Relaxed point defects in Ga2SbAs (P-4m2)

Each is one defect in a periodic cell, named by the atoms that it adds and removes. Nearby atoms may have rearranged, and its site needn't be the most stable one. Unless it was free, the lattice is the bulk crystal's, which may come from another functional.

One interstitial Ga atom (As24Ga49Sb24, charge +1), relaxed in r2SCAN+rVV10:
97
Lattice="0 8.3137 11.7597 8.3137 -12.4706 0 8.3137 12.4706 0" pbc="T T T"
Sb 8.274 -8.279 0.001
Sb 12.469 -4.141 -0.001
Sb 8.311 0.009 0.007
Sb 12.464 0.012 0.005
Sb 16.581 -0.024 0.001
Ga 2.071 2.08 0.017
Sb 4.195 4.188 0
Sb 8.316 4.164 0.005
Sb 12.467 4.16 0.008
Ga 8.321 -6.2 1.583
Ga 4.162 -2.098 1.593
Ga 8.318 -2.07 1.573
Ga 12.473 -2.068 1.572
Ga 4.338 2.077 1.647
Ga 8.351 2.085 1.567
Ga 12.444 2.082 1.572
Ga 8.318 6.244 1.567
Ga 12.472 6.242 1.569
Ga 4.157 6.267 1.584
Ga 8.314 10.373 1.592
Ga 8.134 -10.388 1.651
As 6.237 -6.219 2.935
As 10.394 -6.224 2.944
As 6.246 -2.079 2.948
As 10.394 -2.079 2.939
As 2.082 2.079 2.912
As 10.393 6.243 2.934
As 6.239 6.251 2.935
As 6.228 10.389 2.949
As 10.394 10.387 2.946
As 6.35 2.079 3.025
As 10.394 2.081 2.953
As 14.438 2.069 3.037
Ga 6.235 -4.152 4.314
Ga 10.39 -4.15 4.312
Ga 2.075 -0.005 4.295
Ga 6.258 -0.03 4.343
Ga 10.389 -0.007 4.305
Ga 14.521 -0.039 4.348
Ga 2.08 4.163 4.292
Ga 6.258 4.192 4.311
Ga 10.392 4.169 4.299
Ga 14.526 4.195 4.315
Ga 6.233 8.315 4.316
Ga 10.39 8.308 4.309
Sb 8.315 -4.147 5.89
Sb 4.151 0.01 5.873
Sb 8.334 -0.004 5.911
Sb 12.444 -0.004 5.909
Sb 4.167 4.146 5.856
Sb 16.618 4.144 5.853
Sb 8.321 4.188 5.881
Sb 12.462 4.198 5.881
Sb 4.15 8.321 5.888
Sb 8.314 8.326 5.882
Sb 12.466 8.327 5.88
Sb 8.312 12.476 5.873
Ga 8.293 -6.253 7.41
Ga 4.16 2.082 7.444
Ga 8.299 2.106 7.427
Ga 12.504 2.109 7.421
Ga 4.183 6.218 7.412
Ga 8.326 10.401 7.442
Ga 12.463 10.403 7.438
Ga 8.321 14.551 7.442
Ga 8.319 -2.08 7.473
Ga 8.324 6.254 7.455
Ga 12.465 6.26 7.458
Ga 4.156 10.389 7.469
As 2.079 6.121 8.736
As 6.226 -2.071 8.81
As 6.235 2.092 8.814
As 10.4 2.203 8.75
As 6.238 6.229 8.811
As 14.551 6.232 8.811
As 10.392 6.281 8.827
As 6.246 10.396 8.809
As 10.395 10.401 8.818
As 10.396 14.53 8.812
As 6.246 14.563 8.814
As 10.398 -2.087 8.866
Ga 10.392 0.164 10.116
Ga 2.073 8.141 10.122
Ga 6.205 0.005 10.159
Ga 2.078 4.114 10.181
Ga 6.233 4.16 10.187
Ga 10.394 4.22 10.186
Ga 14.55 4.162 10.187
Ga 6.262 8.314 10.156
Ga 10.388 8.339 10.186
Ga 14.515 8.318 10.154
Ga 6.265 12.473 10.156
Ga 10.394 12.465 10.18
Sb 4.153 4.16 11.758
Sb 8.315 4.175 11.755
Sb 4.193 8.287 11.758
Sb 8.315 16.631 11.755

As in place of one Sb atom (As13Ga24Sb11, charge +2), relaxed in r2SCAN+rVV10:
48
Lattice="-4.1569 -8.3137 -5.8799 4.1569 -8.3137 5.8799 -8.3137 4.1569 5.8799" pbc="T T T"
As -6.374 -6.24 -2.891
Ga -2.131 -8.457 -1.624
Ga -6.253 -8.337 -1.552
Ga -6.214 -4.136 -1.637
Ga -2.072 -12.529 -1.541
Ga -2.084 -3.731 -1.344
Sb -4.154 -12.452 0.018
Sb -4.168 -8.327 -0.001
Sb -8.231 -4.238 -0.031
Sb -4.205 -4.174 0.008
As -12.041 -3.996 0.456
Ga -0.329 -14.384 1.517
Ga -0.087 -10.295 1.509
Ga -8.331 -2.162 1.486
Ga -4.19 -10.386 1.593
Ga -8.303 -6.288 1.577
Ga -4.129 -6.262 1.579
Ga -0.029 -6.185 1.567
Ga -4.191 -2.088 1.602
Ga 0.034 -1.947 1.637
As -10.607 -2.607 2.452
As -2.09 -10.362 2.933
As -6.216 -6.254 2.933
As -6.301 -2.103 2.943
As -2.086 -2.062 2.932
As -6.247 -10.414 2.997
As -10.376 -6.367 2.954
As -2.063 -6.218 2.96
Ga 1.952 -8.271 4.219
Ga -6.154 -8.317 4.289
Ga -2.012 -8.304 4.297
Ga -6.226 -4.183 4.29
Ga -2.05 -4.131 4.295
Ga -6.222 -0.02 4.285
Ga -6.253 -12.439 4.431
Sb -8.269 -8.229 5.83
Sb -8.344 -4.064 5.8
Sb -4.098 -8.334 5.905
Sb -4.144 -4.154 5.854
Sb -4.166 -0.039 5.89
Sb -8.251 0.111 5.905
Sb 0.041 -8.278 5.981
Ga -4.121 -6.223 7.419
Ga -0.115 -6.153 7.511
Ga -4.119 -2.108 7.454
As -6.247 -6.164 8.712
As -6.208 -2.06 8.8
As -2.165 -6.196 8.91

As in place of one Sb atom (As25Ga48Sb23), relaxed in r2SCAN+rVV10:
96
Lattice="0 8.3137 11.7597 8.3137 -12.4706 0 8.3137 12.4706 0" pbc="T T T"
As 8.313 -12.468 0.002
Sb 8.307 -8.349 0.002
Sb 8.305 -4.175 0.004
Sb 4.147 -4.146 0.001
Sb 12.467 -4.144 -0.001
Sb 4.126 0.009 0.007
Sb 8.308 0.005 0.001
Sb 4.147 4.158 0
Sb 8.308 4.184 0.006
Sb 12.472 4.157 0.006
Ga 8.313 -10.496 1.487
Ga 8.309 10.5 1.483
Ga 8.315 -6.26 1.573
Ga 4.161 -2.069 1.572
Ga 8.315 -2.085 1.567
Ga 12.468 -2.068 1.573
Ga 4.161 2.08 1.575
Ga 8.316 2.094 1.572
Ga 12.469 2.073 1.573
Ga 4.158 6.241 1.563
Ga 12.472 6.241 1.564
Ga 8.314 6.271 1.574
As 6.234 -6.24 2.94
As 10.395 -6.24 2.94
As 6.238 -2.082 2.943
As 10.39 -2.082 2.945
As 2.063 2.046 2.915
As 14.565 2.051 2.917
As 6.231 6.239 2.941
As 10.396 6.242 2.941
As 6.25 10.415 2.913
As 10.374 10.415 2.906
As 6.237 2.082 2.952
As 10.393 2.085 2.951
Ga 6.236 -4.163 4.308
Ga 10.383 -4.164 4.31
Ga 2.082 -0.011 4.309
Ga 6.23 -0.005 4.311
Ga 10.387 -0.003 4.31
Ga 14.537 -0.007 4.311
Ga 2.055 4.134 4.283
Ga 14.566 4.136 4.287
Ga 6.225 4.163 4.317
Ga 10.39 4.166 4.317
Ga 6.248 8.331 4.289
Ga 10.371 8.335 4.286
Sb 8.307 -4.149 5.891
Sb 4.158 -0.008 5.896
Sb 8.308 0.003 5.882
Sb 12.456 -0.009 5.895
Sb 4.126 4.162 5.878
Sb 8.308 4.159 5.886
Sb 12.487 4.163 5.876
Sb 16.623 4.159 5.884
Sb 4.159 8.329 5.866
Sb 8.309 8.323 5.881
Sb 12.457 8.331 5.864
Sb 8.309 12.477 5.877
Ga 4.157 2.082 7.446
Ga 8.315 2.078 7.449
Ga 12.472 2.081 7.444
Ga 8.315 6.241 7.445
Ga 8.316 10.399 7.446
Ga 8.314 14.551 7.449
Ga 8.312 -6.233 7.453
Ga 8.315 -2.069 7.456
Ga 4.14 6.254 7.453
Ga 12.487 6.257 7.451
Ga 4.142 10.379 7.471
Ga 12.49 10.38 7.472
As 6.234 2.08 8.819
As 10.394 2.079 8.818
As 6.232 6.232 8.816
As 10.397 6.231 8.818
As 2.058 6.253 8.846
As 14.564 6.255 8.848
As 6.238 10.392 8.824
As 10.393 10.397 8.824
As 6.233 14.546 8.819
As 10.392 14.546 8.819
As 6.259 -2.098 8.855
As 10.37 -2.098 8.854
Ga 6.237 0.001 10.183
Ga 10.382 0 10.184
Ga 2.07 4.154 10.181
Ga 6.228 4.154 10.187
Ga 10.387 4.153 10.188
Ga 14.548 4.154 10.18
Ga 6.214 8.309 10.183
Ga 10.404 8.312 10.181
Ga 6.23 12.469 10.189
Ga 10.392 12.472 10.192
Ga 1.976 8.31 10.273
Ga 14.65 8.312 10.276
Sb 12.492 8.315 11.756
Sb 8.309 16.673 11.755

Ga in place of one Sb atom (As24Ga49Sb23, charge -2), relaxed in r2SCAN+rVV10:
96
Lattice="0 8.3137 11.7597 8.3137 -12.4706 0 8.3137 12.4706 0" pbc="T T T"
Sb 8.308 -8.336 0.031
Sb 8.307 -4.15 0.003
Sb 4.139 -4.149 0.001
Sb 12.475 -4.149 0.001
Sb 8.31 0.002 0
Sb 4.142 4.155 0
Sb 8.309 4.159 0.004
Sb 12.473 4.155 0
Sb 8.308 8.343 0.033
Ga 8.307 12.474 0.017
Ga 8.317 -10.567 1.44
Ga 8.312 10.572 1.443
Ga 8.315 -6.241 1.559
Ga 4.142 -2.054 1.57
Ga 8.314 -2.073 1.577
Ga 12.486 -2.054 1.569
Ga 4.143 2.058 1.565
Ga 8.315 2.077 1.571
Ga 12.49 2.057 1.565
Ga 4.155 6.238 1.567
Ga 8.316 6.247 1.561
Ga 12.473 6.238 1.566
As 6.237 -6.235 2.946
As 10.389 -6.236 2.947
As 6.229 -2.08 2.939
As 10.398 -2.08 2.938
As 2.054 2.088 2.912
As 6.23 2.071 2.931
As 10.399 2.073 2.93
As 14.577 2.086 2.912
As 6.235 6.235 2.945
As 10.392 6.236 2.945
As 6.26 10.384 2.917
As 10.366 10.385 2.917
Ga 6.237 -4.157 4.315
Ga 10.383 -4.157 4.315
Ga 2.073 0.002 4.265
Ga 6.229 -0.003 4.308
Ga 10.386 -0.003 4.307
Ga 14.538 0.001 4.266
Ga 2.078 4.134 4.296
Ga 6.229 4.146 4.3
Ga 10.393 4.148 4.3
Ga 14.545 4.135 4.295
Ga 6.218 8.33 4.299
Ga 10.4 8.332 4.3
Sb 8.31 -8.307 5.878
Sb 8.309 -4.154 5.903
Sb 4.135 0.003 5.871
Sb 8.307 0.001 5.887
Sb 12.475 0.001 5.873
Sb 4.153 4.164 5.88
Sb 8.31 4.168 5.878
Sb 12.468 4.166 5.879
Sb 4.149 8.316 5.894
Sb 8.308 8.318 5.875
Sb 12.468 8.314 5.894
Sb 8.305 12.467 5.861
Ga 4.156 2.079 7.445
Ga 12.472 2.08 7.444
Ga 8.314 10.398 7.449
Ga 8.314 14.543 7.438
Ga 8.315 -6.247 7.477
Ga 8.314 -2.066 7.48
Ga 8.314 2.087 7.45
Ga 4.137 6.233 7.466
Ga 8.315 6.245 7.456
Ga 12.493 6.232 7.467
Ga 4.137 10.403 7.46
Ga 12.493 10.403 7.458
As 6.232 -2.098 8.846
As 10.393 -2.097 8.848
As 6.232 2.078 8.823
As 10.394 2.08 8.823
As 6.231 6.241 8.826
As 10.397 6.241 8.824
As 14.549 6.25 8.848
As 2.078 6.253 8.849
As 6.23 10.386 8.821
As 10.397 10.387 8.819
As 6.235 14.545 8.82
As 10.39 14.546 8.821
Ga 6.255 -0.011 10.185
Ga 10.363 -0.009 10.184
Ga 2.046 4.161 10.184
Ga 6.224 4.156 10.188
Ga 10.393 4.156 10.188
Ga 14.57 4.16 10.184
Ga 6.209 8.313 10.212
Ga 10.41 8.313 10.21
Ga 6.227 12.466 10.186
Ga 10.392 12.466 10.185
Ga 1.872 8.311 10.303
Ga 14.747 8.308 10.301
Sb 4.098 8.316 11.73
Sb 12.519 8.316 11.728

Ga in place of one Sb atom (As24Ga49Sb23), relaxed in r2SCAN+rVV10:
96
Lattice="0 8.3137 11.7597 8.3137 -12.4706 0 8.3137 12.4706 0" pbc="T T T"
Sb 8.313 -8.498 0.003
Sb 8.314 -4.206 0.005
Sb 4.151 -4.144 0.001
Sb 12.472 -4.146 0
Sb 8.311 8.511 0.007
Ga 12.478 2.055 1.548
Ga 8.327 -10.67 1.6
Ga 8.318 -6.34 1.563
Ga 4.162 -2.053 1.559
Ga 8.32 -2.091 1.576
Ga 12.475 -2.054 1.56
Ga 4.161 2.059 1.552
Ga 8.318 2.093 1.561
Ga 4.16 6.235 1.556
Ga 12.474 6.236 1.554
Ga 8.314 6.336 1.551
Ga 8.316 10.667 1.608
As 6.236 -6.261 2.926
As 10.395 -6.261 2.928
As 6.236 -2.081 2.934
As 10.401 -2.087 2.935
As 2.087 2.059 2.939
As 6.239 2.082 2.923
As 10.395 2.077 2.92
As 14.553 2.051 2.931
As 6.241 6.254 2.92
As 10.387 6.253 2.918
As 6.236 10.422 2.942
As 10.397 10.428 2.942
Ga 6.239 -4.171 4.292
Ga 10.386 -4.171 4.296
Ga 2.106 0.008 4.34
Ga 6.242 0 4.301
Ga 10.382 -0.001 4.3
Ga 14.519 0.007 4.334
Ga 2.079 4.142 4.309
Ga 14.55 4.137 4.301
Ga 6.243 4.159 4.286
Ga 10.382 4.155 4.283
Ga 6.237 8.321 4.296
Ga 10.383 8.321 4.292
Sb 8.311 -8.309 5.876
Sb 8.311 -4.155 5.872
Sb 4.175 0.01 5.9
Sb 8.311 0.003 5.883
Sb 12.45 0.006 5.893
Sb 4.168 4.158 5.869
Sb 8.311 4.17 5.869
Sb 12.455 4.153 5.863
Sb 4.159 8.319 5.862
Sb 8.31 8.323 5.87
Sb 12.461 8.319 5.857
Sb 8.31 12.475 5.883
Ga 4.159 6.239 7.442
Ga 12.473 6.232 7.434
Ga 4.152 10.394 7.449
Ga 12.486 10.385 7.448
Ga 8.316 -6.228 7.464
Ga 8.316 -2.079 7.466
Ga 4.173 2.088 7.464
Ga 8.319 2.084 7.452
Ga 12.466 2.086 7.46
Ga 8.317 6.238 7.454
Ga 8.318 10.396 7.458
Ga 8.318 14.555 7.456
As 6.226 -2.112 8.818
As 10.407 -2.103 8.811
As 6.251 2.073 8.835
As 10.386 2.073 8.832
As 6.237 6.233 8.815
As 10.394 6.23 8.812
As 2.095 6.263 8.812
As 14.53 6.253 8.802
As 6.236 10.393 8.815
As 10.397 10.392 8.816
As 6.24 14.566 8.826
As 10.393 14.567 8.828
Ga 6.24 -0.042 10.174
Ga 10.386 -0.039 10.175
Ga 2.073 4.196 10.177
Ga 6.237 4.154 10.192
Ga 10.39 4.15 10.191
Ga 14.553 4.193 10.179
Ga 6.227 8.313 10.186
Ga 10.396 8.306 10.184
Ga 6.229 12.477 10.18
Ga 10.396 12.474 10.18
Ga 1.959 8.316 10.256
Ga 14.668 8.296 10.255
Ga 8.312 -4.153 11.606
Sb 4.134 8.317 11.722
Sb 8.311 8.313 11.741
Sb 12.488 8.311 11.719
Sb 8.311 12.528 11.749
Sb 4.152 12.468 11.754
Sb 12.471 12.465 11.755

Ga in place of one Sb atom (As24Ga49Sb23, charge -1, atomic moments summing to 0.6 μB), relaxed in r2SCAN+rVV10:
96
Lattice="0 8.3137 11.7597 8.3137 -12.4706 0 8.3137 12.4706 0" pbc="T T T"
Sb 8.312 -8.413 0.016
Sb 8.31 -4.178 0.003
Sb 4.144 -4.148 0.001
Sb 12.475 -4.149 0.001
Sb 8.311 4.184 0
Sb 12.474 4.152 0
Sb 8.309 8.42 0.021
Ga 8.324 -10.612 1.527
Ga 8.315 10.613 1.532
Ga 8.318 -6.289 1.561
Ga 4.153 -2.055 1.565
Ga 8.316 -2.082 1.577
Ga 12.481 -2.056 1.565
Ga 4.154 2.058 1.559
Ga 8.316 2.085 1.572
Ga 12.484 2.054 1.558
Ga 4.158 6.236 1.563
Ga 12.474 6.236 1.561
Ga 8.316 6.29 1.558
As 6.239 -6.248 2.937
As 10.393 -6.249 2.94
As 6.233 -2.082 2.939
As 10.399 -2.084 2.937
As 2.073 2.071 2.928
As 6.234 2.075 2.931
As 10.399 2.072 2.928
As 14.565 2.066 2.925
As 6.238 6.241 2.935
As 10.391 6.242 2.934
As 6.248 10.4 2.932
As 10.384 10.403 2.932
Ga 6.239 -4.165 4.306
Ga 10.384 -4.164 4.307
Ga 2.093 0.002 4.304
Ga 6.238 -0.004 4.307
Ga 10.386 -0.004 4.306
Ga 14.531 0 4.302
Ga 2.077 4.137 4.303
Ga 6.234 4.15 4.298
Ga 10.39 4.149 4.296
Ga 14.55 4.135 4.299
Ga 6.229 8.322 4.299
Ga 10.393 8.324 4.298
Sb 8.312 -8.307 5.879
Sb 8.31 -4.156 5.89
Sb 4.158 0.006 5.888
Sb 8.311 0 5.889
Sb 12.464 0.003 5.885
Sb 4.157 4.162 5.878
Sb 8.311 4.167 5.875
Sb 12.465 4.161 5.874
Sb 4.154 8.317 5.878
Sb 8.31 8.318 5.874
Sb 12.466 8.318 5.878
Sb 8.31 12.471 5.873
Ga 8.316 14.549 7.447
Ga 8.316 -6.237 7.474
Ga 8.316 -2.075 7.475
Ga 4.163 2.083 7.456
Ga 8.317 2.085 7.452
Ga 12.47 2.083 7.452
Ga 4.149 6.239 7.455
Ga 8.316 6.24 7.456
Ga 12.484 6.234 7.453
Ga 4.144 10.397 7.456
Ga 8.317 10.396 7.454
Ga 12.49 10.395 7.456
As 6.231 -2.107 8.835
As 10.4 -2.103 8.833
As 6.241 2.073 8.83
As 10.392 2.074 8.828
As 6.235 6.236 8.822
As 10.396 6.235 8.82
As 2.087 6.259 8.833
As 14.54 6.25 8.828
As 6.234 10.388 8.819
As 10.397 10.388 8.819
As 6.238 14.553 8.824
As 10.391 14.555 8.826
Ga 6.247 -0.027 10.181
Ga 10.378 -0.025 10.18
Ga 2.059 4.178 10.18
Ga 6.229 4.153 10.189
Ga 10.393 4.152 10.189
Ga 14.562 4.173 10.181
Ga 6.219 8.312 10.2
Ga 10.404 8.309 10.198
Ga 6.23 12.469 10.184
Ga 10.395 12.468 10.184
Ga 1.914 8.314 10.284
Ga 14.711 8.3 10.283
Ga 8.311 -4.155 11.702
Sb 4.116 8.315 11.728
Sb 12.505 8.312 11.725
Sb 8.311 8.315 11.753
Sb 4.149 12.468 11.758

Ga in place of one Sb atom (As24Ga49Sb23, charge +1, atomic moments summing to 0.6 μB), relaxed in r2SCAN+rVV10:
96
Lattice="0 8.3137 11.7597 8.3137 -12.4706 0 8.3137 12.4706 0" pbc="T T T"
Sb 8.313 -8.448 0.006
Sb 8.31 -4.194 0.006
Sb 4.143 -4.144 0.002
Sb 12.474 -4.142 0.003
Sb 8.307 8.451 0.009
Ga 8.323 -10.619 1.59
Ga 8.317 -6.314 1.576
Ga 4.147 -2.051 1.567
Ga 8.313 -2.083 1.575
Ga 12.469 -2.056 1.571
Ga 4.155 2.057 1.563
Ga 8.319 2.089 1.573
Ga 12.481 2.057 1.57
Ga 4.157 6.236 1.558
Ga 12.475 6.236 1.564
Ga 8.316 6.304 1.574
Ga 8.269 10.609 1.594
As 6.236 -6.252 2.933
As 10.396 -6.25 2.931
As 6.23 -2.076 2.931
As 10.388 -2.078 2.933
As 2.086 2.065 2.945
As 6.237 2.073 2.927
As 10.394 2.072 2.929
As 14.555 2.06 2.94
As 6.237 6.243 2.927
As 10.392 6.248 2.932
As 10.375 10.429 2.931
As 6.219 10.41 2.958
Ga 6.234 -4.163 4.296
Ga 10.382 -4.163 4.297
Ga 2.09 0.005 4.335
Ga 6.229 -0.002 4.303
Ga 10.388 -0.004 4.308
Ga 14.521 0.005 4.335
Ga 14.545 4.143 4.307
Ga 2.075 4.152 4.307
Ga 6.235 4.152 4.294
Ga 10.388 4.151 4.3
Ga 6.234 8.306 4.305
Ga 10.372 8.327 4.294
Sb 8.311 -8.312 5.87
Sb 8.308 -4.152 5.871
Sb 4.17 0.008 5.905
Sb 8.306 0.009 5.873
Sb 12.452 0.014 5.899
Sb 12.461 4.148 5.879
Sb 4.16 4.163 5.871
Sb 8.311 4.163 5.873
Sb 4.152 8.32 5.865
Sb 8.309 8.325 5.881
Sb 12.461 8.317 5.863
Sb 8.308 12.479 5.885
Ga 12.465 6.237 7.447
Ga 8.322 -6.236 7.452
Ga 8.322 -2.07 7.453
Ga 4.164 2.095 7.468
Ga 8.315 2.082 7.456
Ga 12.467 2.087 7.479
Ga 4.16 6.243 7.451
Ga 8.314 6.239 7.459
Ga 4.158 10.392 7.452
Ga 8.316 10.401 7.462
Ga 12.481 10.383 7.457
Ga 8.316 14.557 7.46
As 6.251 -2.114 8.825
As 10.404 -2.087 8.804
As 6.245 2.076 8.831
As 10.382 2.076 8.832
As 6.235 6.24 8.819
As 10.393 6.235 8.822
As 14.549 6.237 8.8
As 2.086 6.264 8.809
As 6.235 10.395 8.817
As 10.399 10.391 8.82
As 6.242 14.556 8.828
As 10.388 14.565 8.828
Ga 6.24 -0.03 10.179
Ga 10.383 -0.028 10.181
Ga 2.065 4.19 10.178
Ga 6.23 4.157 10.195
Ga 10.39 4.151 10.194
Ga 14.551 4.172 10.182
Ga 1.917 8.33 10.222
Ga 6.206 8.32 10.195
Ga 10.403 8.313 10.192
Ga 14.674 8.277 10.226
Ga 6.23 12.472 10.189
Ga 10.394 12.474 10.186
Ga 8.324 -4.15 11.681
Sb 4.094 8.316 11.722
Sb 8.304 8.317 11.746
Sb 12.516 8.313 11.731
Sb 4.15 12.461 11.758
Sb 8.311 12.514 11.758
Sb 12.473 12.461 11.757

One interstitial As atom (As13Ga24Sb12, charge -3), loosely relaxed in r2SCAN+rVV10:
49
Lattice="-4.1569 -8.3137 -5.8799 4.1569 -8.3137 5.8799 -8.3137 4.1569 5.8799" pbc="T T T"
As -3.145 -8.245 -4.383
Ga -3.966 -6.086 -3.746
As -6.244 -6.189 -2.762
As -1.932 -10.774 -2.607
As -1.832 -5.871 -2.512
Ga -2.123 -8.326 -1.925
Ga -2.007 -12.907 -1.538
Ga -6.216 -8.324 -1.461
Ga -2.044 -3.75 -1.482
Ga -6.372 -4.094 -1.407
Sb -0.157 -8.272 -0.105
Sb -4.008 -8.234 -0.068
Sb -4.082 -12.488 0.01
Sb -4.165 -4.118 0.041
Sb 0.025 -12.718 0.093
Sb 0.024 -3.853 0.057
Sb -8.535 -4.168 0.15
Ga -0.049 -10.434 1.364
Ga -0.156 -6.11 1.367
Ga -3.974 -10.298 1.472
Ga -4.181 -6.238 1.6
Ga -4.157 -2.078 1.64
Ga -8.391 -6.328 1.681
Ga -8.373 -2.019 1.679
Ga 0.171 -2.089 1.949
As 1.913 -6.397 2.739
As -6.051 -10.412 2.78
As -1.986 -10.412 2.937
As -2.084 -6.203 2.922
As -6.264 -6.287 2.979
As -6.229 -2.112 2.993
As -2.08 -2.072 3.017
Ga -6.155 -12.587 4.037
Ga 1.971 -8.46 4.046
Ga -6.234 -8.427 4.296
Ga -1.998 -8.311 4.269
Ga -2.053 -4.162 4.347
Ga -6.276 -4.207 4.36
Ga -6.211 -0.047 4.363
Sb -8.332 -11.728 4.971
Sb -4.098 -8.376 5.817
Sb 0.098 -8.366 5.851
Sb -4.138 -4.185 5.889
Sb -4.147 -0.073 5.969
Ga -4.057 -6.299 7.383
Ga 0.145 -6.274 7.419
Ga -4.138 -2.175 7.566
As -6.243 -6.23 8.554
As -1.954 -6.407 8.714

One interstitial As atom (As13Ga24Sb12, charge -1), loosely relaxed in r2SCAN+rVV10:
49
Lattice="-4.1569 -8.3137 -5.8799 4.1569 -8.3137 5.8799 -8.3137 4.1569 5.8799" pbc="T T T"
As -6.578 -6.273 -2.892
As -3.157 -6.597 -2.239
Ga -2.164 -8.628 -1.552
Ga -1.961 -3.856 -1.621
Ga -2.032 -12.521 -1.499
Ga -6.255 -8.344 -1.547
Ga -6.288 -4.189 -1.545
Sb -0.052 -8.361 -0.05
Sb -4.1 -4.22 -0.088
Sb -0.071 -0.078 0.015
Sb 0.02 -12.602 0.128
Sb -4.212 -8.468 0.109
Sb -8.3 -8.345 0.051
Sb -8.318 -4.135 0.104
Ga -4.148 -6.287 1.542
Ga -0.037 -6.278 1.529
Ga -4.074 -2.162 1.528
Ga -0.078 -10.424 1.559
Ga -8.265 -6.264 1.603
Ga 0.026 -2.156 1.584
Ga -7.994 -2.011 1.594
Ga -0.375 -14.743 1.657
Ga -4.276 -10.501 1.665
As -10.066 -1.058 2.274
As -2.145 -10.424 2.948
As 1.979 -10.149 2.923
As -10.363 -6.411 2.924
As -2.07 -6.216 2.905
As 2.024 -6.186 2.94
As -2.037 -2.097 2.939
As -6.313 -10.441 3.036
As -6.205 -6.275 2.979
As -6.036 -2.111 3.01
Ga -2.019 -8.297 4.219
Ga 2.035 -8.18 4.308
Ga -6.217 -4.203 4.338
Ga -2.065 -4.155 4.3
Ga -6.204 -0.016 4.34
Ga -6.269 -12.481 4.408
Ga -6.215 -8.359 4.389
Sb -4.024 -8.284 5.817
Sb -0.024 -8.338 5.903
Sb -4.139 -4.164 5.902
Sb -0.018 -4.211 5.908
Sb -8.293 -0.037 5.878
Ga -0.26 -6.275 7.469
Ga -4.261 -6.242 7.462
Ga -4.198 -2.105 7.497
As -2.235 -6.243 8.894

One interstitial As atom (As13Ga24Sb12, charge +1), loosely relaxed in r2SCAN+rVV10:
49
Lattice="-4.1569 -8.3137 -5.8799 4.1569 -8.3137 5.8799 -8.3137 4.1569 5.8799" pbc="T T T"
As -6.417 -6.199 -2.947
As -3.351 -7.225 -2.287
Ga -2.108 -12.653 -1.578
Ga -6.244 -8.307 -1.601
Ga -1.962 -8.958 -1.488
Ga -6.29 -4.165 -1.526
Ga -2.092 -3.861 -1.52
Sb -4.177 -4.167 0.009
Sb -0.013 -4.135 -0.009
Sb -4.21 -8.32 0.119
Sb -8.36 -4.153 0.071
Ga -0.248 -14.489 1.468
Ga -0.071 -6.207 1.543
Ga -4.116 -10.48 1.642
Ga -0.018 -10.377 1.602
Ga -8.253 -6.277 1.574
Ga -4.156 -6.202 1.637
Ga -8.119 -2.056 1.586
Ga -4.11 -2.083 1.568
Ga -0.001 -2.075 1.568
As -10.216 -1.453 2.699
As -10.375 -6.573 2.84
As -6.238 -10.386 2.948
As 2.043 -10.231 2.946
As -2.046 -2.076 2.933
As -2.071 -10.399 2.998
As -6.227 -6.232 2.992
As -2.078 -6.217 2.97
As -6.129 -2.062 2.994
Ga -6.27 -12.441 4.34
Ga -6.213 -8.33 4.323
Ga -2.074 -8.294 4.309
Ga 2.023 -8.235 4.313
Ga -6.205 -4.149 4.324
Ga -2.073 -4.129 4.304
Ga -6.239 0.025 4.324
Sb -8.339 -8.252 5.835
Sb -4.135 -8.294 5.896
Sb -0.029 -8.298 5.912
Sb 4.109 -8.302 5.885
Sb -8.299 -4.161 5.892
Sb -4.134 -4.156 5.89
Sb -0.014 -4.179 5.882
Sb -4.145 -0.012 5.871
Ga -4.153 -2.08 7.441
Ga -4.207 -6.215 7.47
Ga -0.162 -6.222 7.476
As -6.262 -2.133 8.757
As -2.173 -6.21 8.868

One interstitial As atom (As13Ga24Sb12, charge -2, atomic moments summing to 0.5 μB), loosely relaxed in r2SCAN+rVV10:
49
Lattice="-4.1569 -8.3137 -5.8799 4.1569 -8.3137 5.8799 -8.3137 4.1569 5.8799" pbc="T T T"
Ga -3.975 -5.511 -3.485
As -6.262 -6.224 -2.851
As -1.849 -6.242 -2.473
Ga -2.219 -12.457 -1.87
Ga -6.215 -8.307 -1.536
Ga -6.348 -4.137 -1.474
Ga -1.855 -4.042 -1.387
Ga -1.873 -8.409 -1.335
Sb -8.299 -8.311 0.007
Sb -4.111 -8.324 0.012
Sb -8.445 -4.121 0.039
Sb -4.115 -4.087 -0.045
Sb 0.144 -8.67 0.248
Ga 0.023 -6.335 1.393
Ga -4.157 -10.433 1.53
Ga -4.063 -6.169 1.475
Ga -8.299 -6.209 1.55
Ga -8.431 -2.061 1.647
Ga -4.176 -2.078 1.6
Ga 0.024 -1.873 1.63
Ga 0.045 -11.366 2.021
As -6.136 -6.103 2.79
As -6.229 -10.428 2.868
As -2.111 -10.446 2.939
As -2.027 -6.242 2.876
As -10.375 -6.093 2.918
As -6.264 -2.074 2.947
As -2.078 -2.046 2.95
Ga -6.154 -8.214 4.046
Ga 1.961 -8.365 4.089
Ga -6.26 -12.585 4.173
Ga -2.103 -8.327 4.258
Ga -2.042 -4.178 4.251
Ga -6.301 -4.143 4.323
Ga -6.216 0.007 4.277
Sb -8.377 -7.934 5.342
Sb -4.204 -8.351 5.829
Sb 0.001 -8.364 5.812
Sb -4.128 -4.17 5.808
Sb 0.049 -4.184 5.811
As -7.387 -10.236 6.065
Sb -8.145 0.125 6.05
Ga -4.081 -6.259 7.366
Ga 0.115 -6.28 7.364
Ga -4.148 -2.112 7.394
As -1.977 -6.316 8.69
As -6.245 -2.12 8.701
As -6.109 -6.342 8.772
Sb -4.266 -4.223 11.51
